Relaxed structures from a DFT study of Ni(iPr-dad)2 adsorbed on Al/Ni-terminated NiAl(110)

They can include metastable forms and reference structures, such as a clean host or a free molecule. Learned potentials proposed many of the starting structures, and made any amorphous part.

A slab (Al56C16H32N4Ni57), relaxed in rev-vdW-DF2 with the first 56 atoms held:
165
Lattice="14.112 0 0 -4.704 11.6418 0 0 0 27.5" pbc="T T F"
Ni 0 0 6
Ni 7.056 0 6
Al 4.704 0.832 6
Al 11.76 0.832 6
Ni 2.352 1.663 6
Ni 9.408 1.663 6
Al 0 2.495 6
Al 7.056 2.495 6
Ni 4.704 3.326 6
Ni 11.76 3.326 6
Al 2.352 4.158 6
Al 9.408 4.158 6
Ni 0 4.989 6
Ni 7.056 4.989 6
Al -2.352 5.821 6
Al 4.704 5.821 6
Ni 2.352 6.652 6
Ni 9.408 6.652 6
Al 0 7.484 6
Al 7.056 7.484 6
Ni -2.352 8.316 6
Ni 4.704 8.316 6
Al 2.352 9.147 6
Al 9.408 9.147 6
Ni 0 9.979 6
Ni 7.056 9.979 6
Al -2.352 10.81 6
Al 4.704 10.81 6
Ni 3.528 0 8.037
Ni 10.584 0 8.037
Al 1.176 0.832 8.037
Al 8.232 0.832 8.037
Ni 5.88 1.663 8.037
Ni 12.936 1.663 8.037
Al 3.528 2.495 8.037
Al 10.584 2.495 8.037
Ni 1.176 3.326 8.037
Ni 8.232 3.326 8.037
Al -1.176 4.158 8.037
Al 5.88 4.158 8.037
Ni 3.528 4.989 8.037
Ni 10.584 4.989 8.037
Al 1.176 5.821 8.037
Al 8.232 5.821 8.037
Ni -1.176 6.652 8.037
Ni 5.88 6.652 8.037
Al 3.528 7.484 8.037
Al 10.584 7.484 8.037
Ni 1.176 8.316 8.037
Ni 8.232 8.316 8.037
Al -1.176 9.147 8.037
Al 5.88 9.147 8.037
Ni -3.528 9.979 8.037
Ni 3.528 9.979 8.037
Al 1.176 10.81 8.037
Al 8.232 10.81 8.037
Ni 0.001 0.002 10.04
Ni 2.35 1.662 10.041
Ni 9.408 1.665 10.041
Ni 11.762 3.329 10.041
Ni -0.001 4.99 10.044
Ni 7.055 4.99 10.049
Ni 2.348 6.65 10.036
Ni 9.406 6.651 10.041
Ni -2.352 8.316 10.042
Ni 4.707 8.319 10.037
Ni -0.001 9.98 10.045
Ni 7.055 9.98 10.04
Ni 2.349 11.64 10.036
Al 4.702 0.831 10.071
Al 11.76 0.833 10.075
Al 0 2.496 10.076
Al 7.057 2.497 10.076
Ni 4.708 3.329 10.051
Al 2.351 4.156 10.073
Al 9.407 4.16 10.077
Al -2.353 5.822 10.076
Al 4.704 5.821 10.076
Al -0.002 7.485 10.075
Al 7.058 7.485 10.069
Al 2.351 9.148 10.073
Al 9.408 9.147 10.074
Al -2.352 10.811 10.075
Al 4.704 10.812 10.075
Ni 3.53 -0.001 12.002
Ni 10.582 0.002 12.004
Ni 5.876 1.664 11.993
Ni 12.939 1.665 12.002
Ni 1.176 3.329 12.003
Ni 8.234 3.323 12.009
Ni 3.523 4.985 11.999
Ni 10.583 4.99 12.002
Ni -1.177 6.654 12.002
Ni 5.887 6.664 11.995
Ni 1.175 8.317 11.999
Ni 8.226 8.316 11.997
Ni -3.528 9.98 11.998
Ni 3.526 9.976 11.999
Al 1.177 0.832 12.199
Al 8.229 0.823 12.177
Al 3.521 2.49 12.182
Al 10.591 2.493 12.181
Al -1.177 4.16 12.2
Al 5.878 4.173 12.227
Al 1.174 5.823 12.195
Al 8.233 5.827 12.206
Al 3.527 7.484 12.163
Al 10.582 7.484 12.191
Al -1.178 9.147 12.2
Al 5.878 9.152 12.191
Al 1.177 10.812 12.2
Al 8.23 10.815 12.179
H 8.271 3.157 14.379
H 5.778 2.812 14.75
H 3.057 6.835 15.036
H 8.786 9.735 15.008
H 3.858 4.499 15.225
H 4.447 7.943 15.156
C 5.931 3.746 15.299
H 7.004 8.063 15.343
H 9.497 8.163 15.429
C 8.263 3.226 15.499
H 10.421 3.272 15.536
H 9.665 4.882 15.47
C 4.878 4.644 15.594
H 8.968 1.185 15.681
H 7.196 1.321 15.669
C 3.645 7.456 15.73
N 7.114 4.08 15.823
C 8.881 8.991 15.812
C 9.577 3.876 15.906
C 8.121 1.797 16.029
H 6.471 10.38 15.985
H 2.979 8.239 16.125
C 7.498 8.49 16.233
N 5.23 5.653 16.378
H 9.411 9.462 16.654
C 6.63 9.63 16.776
Ni 7.034 5.614 16.919
C 4.218 6.608 16.865
H 9.668 3.966 16.999
H 2.512 5.247 16.999
H 8.111 1.778 17.13
H 5.646 9.267 17.104
N 7.628 7.371 17.186
H 4.758 7.268 17.562
H 7.116 10.131 17.627
C 3.116 5.893 17.653
H 2.443 6.633 18.11
C 8.25 7.562 18.344
H 5.881 3.556 18.494
H 3.549 5.273 18.451
H 8.341 3.291 18.598
N 7.884 5.303 18.573
H 8.646 8.534 18.65
C 8.391 6.399 19.127
C 7.86 4.014 19.279
C 6.403 3.573 19.461
H 6.36 2.568 19.905
H 5.876 4.274 20.127
H 8.874 6.402 20.105
H 9.671 4.285 20.478
C 8.62 3.987 20.602
H 8.606 2.963 21.002
H 8.155 4.644 21.353

A slab (Al56C16H32N4Ni57), relaxed in rev-vdW-DF2 with the first 56 atoms held:
165
Lattice="14.112 0 0 -4.704 11.6418 0 0 0 27.5" pbc="T T F"
Ni 0 0 6
Ni 7.056 0 6
Al 4.704 0.832 6
Al 11.76 0.832 6
Ni 2.352 1.663 6
Ni 9.408 1.663 6
Al 0 2.495 6
Al 7.056 2.495 6
Ni 4.704 3.326 6
Ni 11.76 3.326 6
Al 2.352 4.158 6
Al 9.408 4.158 6
Ni 0 4.989 6
Ni 7.056 4.989 6
Al -2.352 5.821 6
Al 4.704 5.821 6
Ni 2.352 6.652 6
Ni 9.408 6.652 6
Al 0 7.484 6
Al 7.056 7.484 6
Ni -2.352 8.316 6
Ni 4.704 8.316 6
Al 2.352 9.147 6
Al 9.408 9.147 6
Ni 0 9.979 6
Ni 7.056 9.979 6
Al -2.352 10.81 6
Al 4.704 10.81 6
Ni 3.528 0 8.037
Ni 10.584 0 8.037
Al 1.176 0.832 8.037
Al 8.232 0.832 8.037
Ni 5.88 1.663 8.037
Ni 12.936 1.663 8.037
Al 3.528 2.495 8.037
Al 10.584 2.495 8.037
Ni 1.176 3.326 8.037
Ni 8.232 3.326 8.037
Al -1.176 4.158 8.037
Al 5.88 4.158 8.037
Ni 3.528 4.989 8.037
Ni 10.584 4.989 8.037
Al 1.176 5.821 8.037
Al 8.232 5.821 8.037
Ni -1.176 6.652 8.037
Ni 5.88 6.652 8.037
Al 3.528 7.484 8.037
Al 10.584 7.484 8.037
Ni 1.176 8.316 8.037
Ni 8.232 8.316 8.037
Al -1.176 9.147 8.037
Al 5.88 9.147 8.037
Ni -3.528 9.979 8.037
Ni 3.528 9.979 8.037
Al 1.176 10.81 8.037
Al 8.232 10.81 8.037
Ni 7.053 -0.001 10.041
Ni 9.404 1.662 10.038
Ni 4.707 3.331 10.039
Ni 11.762 3.327 10.037
Ni 0.003 4.991 10.041
Ni 7.057 4.992 10.044
Ni 2.354 6.652 10.044
Ni 9.407 6.652 10.042
Ni -2.352 8.312 10.037
Ni 4.704 8.315 10.043
Ni 0.005 9.979 10.034
Ni 7.054 9.977 10.037
Ni 0.003 0.001 10.055
Al 4.708 0.835 10.066
Al 11.758 0.83 10.067
Ni 2.348 1.659 10.051
Al 0.001 2.498 10.075
Al 7.055 2.497 10.075
Al 2.354 4.158 10.075
Al 9.407 4.16 10.074
Al -2.352 5.821 10.077
Al 4.706 5.823 10.077
Al 0.001 7.484 10.075
Al 7.057 7.485 10.079
Al 2.353 9.146 10.075
Al 9.406 9.147 10.076
Al -2.353 10.806 10.079
Al 4.702 10.808 10.072
Ni 3.54 0.01 11.983
Ni 10.575 0.002 11.994
Ni 5.88 1.662 12
Ni 12.928 1.671 11.991
Ni 1.181 3.325 12.007
Ni 8.232 3.328 12.001
Ni 3.529 4.994 12.002
Ni 10.58 4.988 12.004
Ni -1.174 6.655 12.002
Ni 5.881 6.655 12.005
Ni 1.18 8.317 12
Ni 8.234 8.322 12.01
Ni -3.544 9.979 12.008
Ni 3.526 9.979 12
Al 1.163 0.834 12.223
Al 8.227 0.831 12.18
Al 3.539 2.503 12.174
Al 10.583 2.498 12.168
Al -1.177 4.162 12.188
Al 5.881 4.159 12.201
Al 1.177 5.823 12.194
Al 8.232 5.823 12.2
Al 3.53 7.486 12.201
Al 10.587 7.478 12.185
Al -1.17 9.15 12.176
Al 5.877 9.15 12.195
Al 1.174 10.809 12.202
Al 8.208 10.823 12.186
H 1.391 2.977 14.603
H 8.537 8.909 14.592
H -3.24 9.939 14.634
H 2.376 0.716 14.683
C 1.37 0.465 15.038
H 8.803 1.781 15.013
H 11.283 2.176 14.96
C -3.815 10.772 15.054
H -0.9 3.596 15.277
H 9.73 0.306 15.405
H 9.853 4.08 15.414
H 6.501 9.998 15.492
N 0.582 1.36 15.638
C 1.058 2.751 15.645
N 9.115 10.61 15.635
C 8.533 9.257 15.652
C 9.477 1.318 15.752
C 10.735 2.176 15.919
H 0.291 4.751 15.924
C -0.067 3.712 15.986
H 6.63 8.306 16.042
H 10.408 8.219 16.102
C 7.085 9.305 16.117
H 3.074 2.236 16.329
C 10.373 3.623 16.27
H 8.94 7.251 16.362
Ni 13.223 0.552 16.521
H 2.649 3.957 16.489
H 11.269 4.221 16.486
C 9.368 8.261 16.46
C 2.259 2.932 16.576
H 8.933 1.239 16.706
N 11.643 1.533 16.887
H -0.446 3.525 17.002
H 9.698 3.675 17.138
H 7.016 9.652 17.16
H 9.379 8.527 17.528
H 1.96 2.761 17.622
C 11.324 1.571 18.178
H -3.993 10.634 18.337
N 13.175 0.226 18.364
H 10.451 2.107 18.557
C 12.193 0.842 19.011
C 9.503 11.126 19.106
H 1.423 1.202 19.221
H 8.215 9.397 19.444
C 0.996 0.443 19.89
C 8.899 10.046 20.009
H 12.078 0.791 20.097
H 9.698 9.423 20.434
H -2.882 11.532 20.361
H 0.43 0.956 20.681
H 8.338 10.489 20.845

A slab (Al56C16H32N4Ni57), relaxed in rev-vdW-DF2 with the first 56 atoms held:
165
Lattice="14.112 0 0 -4.704 11.6418 0 0 0 27.5" pbc="T T F"
Ni 0 0 6
Ni 7.056 0 6
Al 4.704 0.832 6
Al 11.76 0.832 6
Ni 2.352 1.663 6
Ni 9.408 1.663 6
Al 0 2.495 6
Al 7.056 2.495 6
Ni 4.704 3.326 6
Ni 11.76 3.326 6
Al 2.352 4.158 6
Al 9.408 4.158 6
Ni 0 4.989 6
Ni 7.056 4.989 6
Al -2.352 5.821 6
Al 4.704 5.821 6
Ni 2.352 6.652 6
Ni 9.408 6.652 6
Al 0 7.484 6
Al 7.056 7.484 6
Ni -2.352 8.316 6
Ni 4.704 8.316 6
Al 2.352 9.147 6
Al 9.408 9.147 6
Ni 0 9.979 6
Ni 7.056 9.979 6
Al -2.352 10.81 6
Al 4.704 10.81 6
Ni 3.528 0 8.037
Ni 10.584 0 8.037
Al 1.176 0.832 8.037
Al 8.232 0.832 8.037
Ni 5.88 1.663 8.037
Ni 12.936 1.663 8.037
Al 3.528 2.495 8.037
Al 10.584 2.495 8.037
Ni 1.176 3.326 8.037
Ni 8.232 3.326 8.037
Al -1.176 4.158 8.037
Al 5.88 4.158 8.037
Ni 3.528 4.989 8.037
Ni 10.584 4.989 8.037
Al 1.176 5.821 8.037
Al 8.232 5.821 8.037
Ni -1.176 6.652 8.037
Ni 5.88 6.652 8.037
Al 3.528 7.484 8.037
Al 10.584 7.484 8.037
Ni 1.176 8.316 8.037
Ni 8.232 8.316 8.037
Al -1.176 9.147 8.037
Al 5.88 9.147 8.037
Ni -3.528 9.979 8.037
Ni 3.528 9.979 8.037
Al 1.176 10.81 8.037
Al 8.232 10.81 8.037
Ni 7.058 0 10.04
Ni 2.354 1.663 10.04
Ni 9.407 1.66 10.04
Ni 4.708 3.328 10.04
Ni 0 4.988 10.049
Ni 7.056 4.988 10.043
Ni 2.35 6.65 10.042
Ni 9.405 6.649 10.036
Ni -2.348 8.316 10.037
Ni 4.705 8.315 10.042
Ni 0 9.978 10.041
Ni 7.057 9.978 10.045
Ni 9.407 11.637 10.034
Al 4.706 0.831 10.075
Al 11.758 0.829 10.071
Al 0.002 2.495 10.076
Al 7.057 2.494 10.076
Ni 11.767 3.328 10.051
Al 2.353 4.158 10.076
Al 9.408 4.155 10.072
Al -2.35 5.82 10.077
Al 4.704 5.821 10.075
Al 0.002 7.482 10.07
Al 7.055 7.483 10.075
Al 2.353 9.146 10.074
Al 9.408 9.146 10.073
Al -2.351 10.809 10.075
Al 4.705 10.809 10.075
Ni 3.529 -0.001 12.004
Ni 5.886 1.663 12.002
Ni 12.933 1.66 11.991
Ni 1.183 3.319 12.006
Ni 8.234 3.327 12.003
Ni 3.529 4.988 12.001
Ni 10.581 4.982 11.997
Ni -1.168 6.66 11.998
Ni 5.88 6.652 12.001
Ni 1.172 8.313 11.997
Ni 8.233 8.315 11.999
Ni -3.529 9.973 11.999
Ni 3.53 9.978 11.998
Ni 5.884 11.639 12.002
Al 1.175 0.819 12.173
Al 8.235 0.83 12.199
Al 3.539 2.491 12.177
Al 10.579 2.488 12.18
Al -1.175 4.168 12.233
Al 5.881 4.158 12.199
Al 1.178 5.822 12.208
Al 8.231 5.82 12.192
Al 3.528 7.482 12.192
Al 10.586 7.481 12.166
Al -1.177 9.149 12.192
Al 5.88 9.145 12.199
Al 1.177 10.813 12.18
Al 8.235 10.81 12.201
H 1.327 3.081 14.376
H 12.975 2.6 14.721
H 10.066 6.474 15.011
H 1.501 9.622 14.998
H 10.959 4.162 15.215
H -2.724 7.656 15.18
C -1.04 3.53 15.289
H -0.209 7.88 15.351
H 2.277 8.083 15.424
C 1.316 3.141 15.496
H 3.467 3.315 15.537
H 2.616 4.878 15.481
C 11.969 4.365 15.586
H 2.136 1.141 15.659
H 0.359 1.178 15.661
C 10.601 7.117 15.728
N 0.119 3.924 15.824
C 1.63 8.887 15.806
C 2.589 3.864 15.91
C 1.258 1.702 16.017
H -0.835 10.177 15.98
H 9.884 7.854 16.12
C 0.27 8.333 16.236
N -1.852 5.386 16.379
H 2.144 9.385 16.643
C -0.644 9.439 16.774
H 9.553 4.841 16.946
Ni -0.052 5.443 16.93
C 11.195 6.283 16.863
H 2.672 3.952 17.004
H 1.258 1.676 17.118
H -1.611 9.035 17.106
N 0.45 7.227 17.196
C 10.116 5.503 17.62
H -2.422 6.959 17.578
H -0.177 9.964 17.621
H 9.401 6.203 18.078
H 10.564 4.891 18.416
C 1.061 7.452 18.354
H -1.088 3.317 18.485
H 1.383 3.195 18.615
N 0.81 5.177 18.585
H 1.407 8.443 18.659
C 1.259 6.298 19.139
C 0.853 3.888 19.29
C -0.578 3.364 19.457
H -0.567 2.357 19.9
H -1.151 4.032 20.119
H 1.738 6.327 20.118
H 2.632 4.261 20.51
C 1.598 3.905 20.622
H 1.635 2.883 21.024
H 1.087 4.536 21.366

A slab (Al56C16H32N4Ni57), relaxed in rev-vdW-DF2 with the first 56 atoms held:
165
Lattice="14.112 0 0 -4.704 11.6418 0 0 0 27.5" pbc="T T F"
Ni 0 0 6
Ni 7.056 0 6
Al 4.704 0.832 6
Al 11.76 0.832 6
Ni 2.352 1.663 6
Ni 9.408 1.663 6
Al 0 2.495 6
Al 7.056 2.495 6
Ni 4.704 3.326 6
Ni 11.76 3.326 6
Al 2.352 4.158 6
Al 9.408 4.158 6
Ni 0 4.989 6
Ni 7.056 4.989 6
Al -2.352 5.821 6
Al 4.704 5.821 6
Ni 2.352 6.652 6
Ni 9.408 6.652 6
Al 0 7.484 6
Al 7.056 7.484 6
Ni -2.352 8.316 6
Ni 4.704 8.316 6
Al 2.352 9.147 6
Al 9.408 9.147 6
Ni 0 9.979 6
Ni 7.056 9.979 6
Al -2.352 10.81 6
Al 4.704 10.81 6
Ni 3.528 0 8.037
Ni 10.584 0 8.037
Al 1.176 0.832 8.037
Al 8.232 0.832 8.037
Ni 5.88 1.663 8.037
Ni 12.936 1.663 8.037
Al 3.528 2.495 8.037
Al 10.584 2.495 8.037
Ni 1.176 3.326 8.037
Ni 8.232 3.326 8.037
Al -1.176 4.158 8.037
Al 5.88 4.158 8.037
Ni 3.528 4.989 8.037
Ni 10.584 4.989 8.037
Al 1.176 5.821 8.037
Al 8.232 5.821 8.037
Ni -1.176 6.652 8.037
Ni 5.88 6.652 8.037
Al 3.528 7.484 8.037
Al 10.584 7.484 8.037
Ni 1.176 8.316 8.037
Ni 8.232 8.316 8.037
Al -1.176 9.147 8.037
Al 5.88 9.147 8.037
Ni -3.528 9.979 8.037
Ni 3.528 9.979 8.037
Al 1.176 10.81 8.037
Al 8.232 10.81 8.037
Ni 2.352 1.658 10.04
Ni 9.407 1.662 10.036
Ni 4.708 3.328 10.049
Ni 11.765 3.326 10.039
Ni 0.004 4.99 10.042
Ni 2.348 6.652 10.034
Ni 9.412 6.652 10.037
Ni -2.351 8.315 10.043
Ni 4.704 8.317 10.037
Ni -0.002 9.978 10.045
Ni 7.058 9.977 10.041
Ni -4.702 11.638 10.042
Ni 2.35 11.64 10.043
Al 4.704 0.83 10.076
Al 11.762 0.829 10.073
Al 0.004 2.492 10.074
Al 7.056 2.49 10.076
Al 2.35 4.154 10.066
Al 9.412 4.158 10.068
Ni 7.055 4.987 10.057
Al -2.349 5.821 10.074
Al 4.706 5.823 10.079
Al -0.001 7.484 10.076
Al 7.057 7.482 10.076
Al 2.351 9.146 10.075
Al 9.409 9.146 10.077
Al -2.352 10.807 10.077
Al 4.704 10.809 10.075
Ni 5.881 1.659 12.01
Ni 12.941 1.662 11.998
Ni 1.179 3.325 12.001
Ni 8.244 3.317 11.991
Ni 3.518 4.978 11.984
Ni 10.595 4.982 12.001
Ni -1.173 6.65 12.003
Ni 5.895 6.648 12.011
Ni 1.173 8.312 12.001
Ni 8.231 8.31 12.005
Ni -3.529 9.975 12.004
Ni 3.528 9.975 12.001
Ni -1.175 11.635 12.003
Ni 5.884 11.64 11.999
Al 1.177 0.828 12.2
Al 8.237 0.827 12.191
Al 3.523 2.485 12.178
Al 10.585 2.488 12.171
Al -1.168 4.156 12.179
Al 5.894 4.151 12.219
Al 1.18 5.82 12.201
Al 8.258 5.808 12.182
Al 3.522 7.479 12.176
Al 10.588 7.48 12.191
Al -1.178 9.143 12.203
Al 5.879 9.151 12.182
Al 1.177 10.805 12.195
Al 8.233 10.808 12.199
H 5.959 1.953 14.524
H 5.646 6.673 14.627
H 4.729 4.258 14.705
H 7.765 7.829 14.658
H 10.549 4.424 14.919
H 12.148 2.498 14.954
C 5.743 4.505 15.036
C 6.224 5.84 15.044
H 9.956 6.796 15.218
H 10.508 1.985 15.43
H -1.238 4.948 15.376
H 8.186 1.481 15.475
C 6.148 2.205 15.598
N 6.56 3.615 15.604
N 7.402 6.018 15.629
C 11.369 2.604 15.725
C 7.922 7.394 15.672
C 10.965 4.073 15.881
H 9.804 8.431 15.91
H 6.996 0.253 15.986
H 4.023 2.578 15.99
C 9.414 7.403 15.96
C 7.282 1.312 16.079
H 4.545 0.9 16.244
C -1.937 4.945 16.227
C 4.847 1.952 16.364
H -2.232 5.984 16.426
Ni 8.02 4.426 16.497
H 6.07 8.242 16.468
H 7.5 9.289 16.638
H 11.769 2.209 16.672
C 7.149 8.247 16.68
N 9.862 4.174 16.857
H 9.62 6.989 16.959
H 7.534 1.522 17.13
H -1.391 4.561 17.102
H 4.976 2.154 17.438
H 7.307 7.869 17.701
C 10.136 3.997 18.146
N 7.854 4.152 18.34
H 5.799 4.288 18.321
H 11.151 3.846 18.521
C 9.005 3.995 18.983
C 6.588 4.232 19.087
H 6.444 2.069 19.337
H 6.692 6.395 19.294
C 6.352 2.983 19.941
C 6.525 5.512 19.925
H 9.064 3.881 20.069
H 5.342 3.011 20.376
H 5.537 5.607 20.4
H 7.287 5.504 20.719
H 7.073 2.921 20.769
